Relaxed structures: P63/mmc CrSb(10-10) on Pm-3m TlBr(100)

4 cells of CrSb(10-10) on 6 of TlBr(100), with [0001] along [011]; the film is strained by +1.6% and +0.8% in the plane and −1.3% along its normal. The learned potential PET-MAD placed the film on the substrate, for up to three pairs of terminations. DFT then relaxed up to 6 Å on each side of the interface, with the rest of the substrate held and the rest of the film rigid, and the same atoms of each slab alone.

The interface (30 Br, 32 Cr, 32 Sb and 30 Tl atoms), relaxed in r2SCAN+rVV10:
124
Lattice="3.9523 3.9523 0 -11.8568 11.8568 0 0 0 48" pbc="T T F"
Tl -3.941 3.955 7.191
Tl -7.893 7.908 7.191
Tl -11.845 11.86 7.191
Br -1.974 1.975 8.75
Br -5.926 5.927 8.75
Br -9.879 9.879 8.75
Br 1.978 1.981 8.753
Br -1.975 5.933 8.753
Br -5.927 9.885 8.753
Tl -0.001 3.95 10.551
Tl -3.954 7.902 10.551
Tl -7.906 11.854 10.551
Tl -3.947 3.95 11.036
Tl -7.899 7.902 11.036
Tl -11.851 11.854 11.036
Br -1.976 1.976 12.811
Br 1.976 1.976 12.811
Br -5.928 5.928 12.811
Br -1.976 5.928 12.811
Br -9.881 9.881 12.811
Br -5.928 9.881 12.811
Tl 0 0 14.787
Tl -3.952 3.952 14.787
Tl 0 3.952 14.787
Tl -7.904 7.904 14.787
Tl -3.952 7.904 14.787
Tl -7.904 11.857 14.787
Br -1.976 1.976 16.764
Br 1.976 1.976 16.764
Br -5.928 5.928 16.764
Br -1.976 5.928 16.764
Br -9.881 9.881 16.764
Br -5.928 9.881 16.764
Tl 0 0 18.74
Tl -3.952 3.952 18.74
Tl 0 3.952 18.74
Tl -7.904 7.904 18.74
Tl -3.952 7.904 18.74
Tl -7.904 11.857 18.74
Br -1.976 1.976 20.716
Br 1.976 1.976 20.716
Br -5.928 5.928 20.716
Br -1.976 5.928 20.716
Br -9.881 9.881 20.716
Br -5.928 9.881 20.716
Tl 0 3.951 22.53
Tl -3.962 7.902 22.456
Tl -7.898 11.847 22.537
Tl -0.003 0.007 22.792
Tl 0.065 7.832 22.954
Tl -4.028 11.925 23
Br -2.003 9.841 24.453
Br 1.967 1.99 24.596
Br -1.882 1.882 24.664
Br -6.041 13.937 24.656
Br -1.814 5.752 24.828
Br -6.084 10.019 24.893
Tl -3.964 7.813 26.063
Tl 0.078 3.718 26.294
Tl -8.151 11.954 26.298
Sb 3.836 3.929 27.804
Sb 0.857 6.913 27.893
Sb -5.041 12.811 27.907
Sb -2.095 9.866 27.993
Cr -0.635 2.418 28.989
Cr 1.379 4.436 28.967
Cr -3.583 5.395 29.041
Cr -1.593 7.382 29.032
Cr -6.559 8.374 29.046
Cr -4.575 10.361 29.038
Cr -9.534 11.321 28.992
Cr -7.52 13.333 28.973
Sb 1.854 1.953 30.075
Sb -1.099 4.901 30.11
Sb -4.075 7.878 30.126
Sb -7.054 10.856 30.118
Sb 2.333 5.396 31.394
Sb -0.616 8.367 31.43
Sb -3.587 11.337 31.432
Sb -6.557 14.288 31.396
Cr 0.867 0.965 32.532
Cr 2.829 2.926 32.539
Cr -2.091 3.924 32.55
Cr -0.132 5.888 32.553
Cr -5.059 6.894 32.559
Cr -3.096 8.857 32.558
Cr -8.03 9.862 32.552
Cr -6.065 11.823 32.555
Sb 0.367 3.428 33.736
Sb -2.598 6.392 33.736
Sb -5.562 9.356 33.736
Sb -8.526 12.32 33.736
Sb 3.825 3.922 34.922
Sb 0.861 6.886 34.922
Sb -2.103 9.85 34.922
Sb -5.068 12.814 34.922
Cr -0.621 2.44 36.108
Cr 1.355 4.416 36.108
Cr -3.586 5.404 36.108
Cr -1.61 7.38 36.108
Cr -6.55 8.368 36.108
Cr -4.574 10.344 36.108
Cr -9.514 11.332 36.108
Cr -7.538 13.308 36.108
Sb 1.849 1.945 37.293
Sb -1.116 4.91 37.293
Sb -4.08 7.874 37.293
Sb -7.044 10.838 37.293
Sb 2.343 5.404 38.479
Sb -0.621 8.368 38.479
Sb -3.586 11.332 38.479
Sb -6.55 14.296 38.479
Cr 0.861 0.957 39.664
Cr 2.837 2.934 39.664
Cr -2.103 3.922 39.664
Cr -0.127 5.898 39.664
Cr -5.068 6.886 39.664
Cr -3.092 8.862 39.664
Cr -8.032 9.85 39.664
Cr -6.056 11.826 39.664
Sb 0.367 3.428 40.85
Sb -2.598 6.392 40.85
Sb -5.562 9.356 40.85
Sb -8.526 12.32 40.85

The strained slab of P63/mmc CrSb(10-10) alone (32 Cr and 32 Sb atoms), relaxed in r2SCAN+rVV10:
64
Lattice="3.9523 3.9523 0 -11.8568 11.8568 0 0 0 26.88" pbc="T T F"
Sb 3.824 3.906 7.009
Sb 0.859 6.87 7.009
Sb -2.105 9.834 7.009
Sb -5.069 12.799 7.009
Cr -0.643 2.404 8.132
Cr 1.373 4.42 8.132
Cr -3.607 5.368 8.132
Cr -1.591 7.384 8.132
Cr -6.571 8.332 8.132
Cr -4.555 10.348 8.132
Cr -9.535 11.296 8.132
Cr -7.519 13.313 8.132
Sb 1.847 1.93 9.212
Sb -1.117 4.894 9.212
Sb -4.081 7.858 9.212
Sb -7.045 10.822 9.212
Sb 2.341 5.388 10.531
Sb -0.623 8.352 10.531
Sb -3.587 11.316 10.531
Sb -6.551 14.28 10.531
Cr 0.869 0.951 11.662
Cr 2.826 2.908 11.662
Cr -2.095 3.915 11.662
Cr -0.138 5.872 11.662
Cr -5.06 6.879 11.662
Cr -3.103 8.837 11.662
Cr -8.024 9.844 11.662
Cr -6.067 11.801 11.662
Sb 0.365 3.412 12.847
Sb -2.599 6.376 12.847
Sb -5.563 9.34 12.847
Sb -8.527 12.304 12.847
Sb 3.823 3.906 14.033
Sb 0.859 6.87 14.033
Sb -2.105 9.834 14.033
Sb -5.069 12.798 14.033
Cr -0.623 2.424 15.218
Cr 1.353 4.4 15.218
Cr -3.587 5.388 15.218
Cr -1.611 7.364 15.218
Cr -6.551 8.352 15.218
Cr -4.575 10.328 15.218
Cr -9.515 11.316 15.218
Cr -7.539 13.292 15.218
Sb 1.847 1.93 16.404
Sb -1.117 4.894 16.404
Sb -4.081 7.858 16.404
Sb -7.045 10.822 16.404
Sb 2.341 5.388 17.59
Sb -0.623 8.352 17.59
Sb -3.587 11.316 17.59
Sb -6.551 14.28 17.59
Cr 0.859 0.942 18.775
Cr 2.835 2.918 18.775
Cr -2.105 3.906 18.775
Cr -0.129 5.882 18.775
Cr -5.069 6.87 18.775
Cr -3.093 8.846 18.775
Cr -8.033 9.834 18.775
Cr -6.057 11.81 18.775
Sb 0.365 3.412 19.961
Sb -2.599 6.376 19.961
Sb -5.563 9.34 19.961
Sb -8.527 12.304 19.961
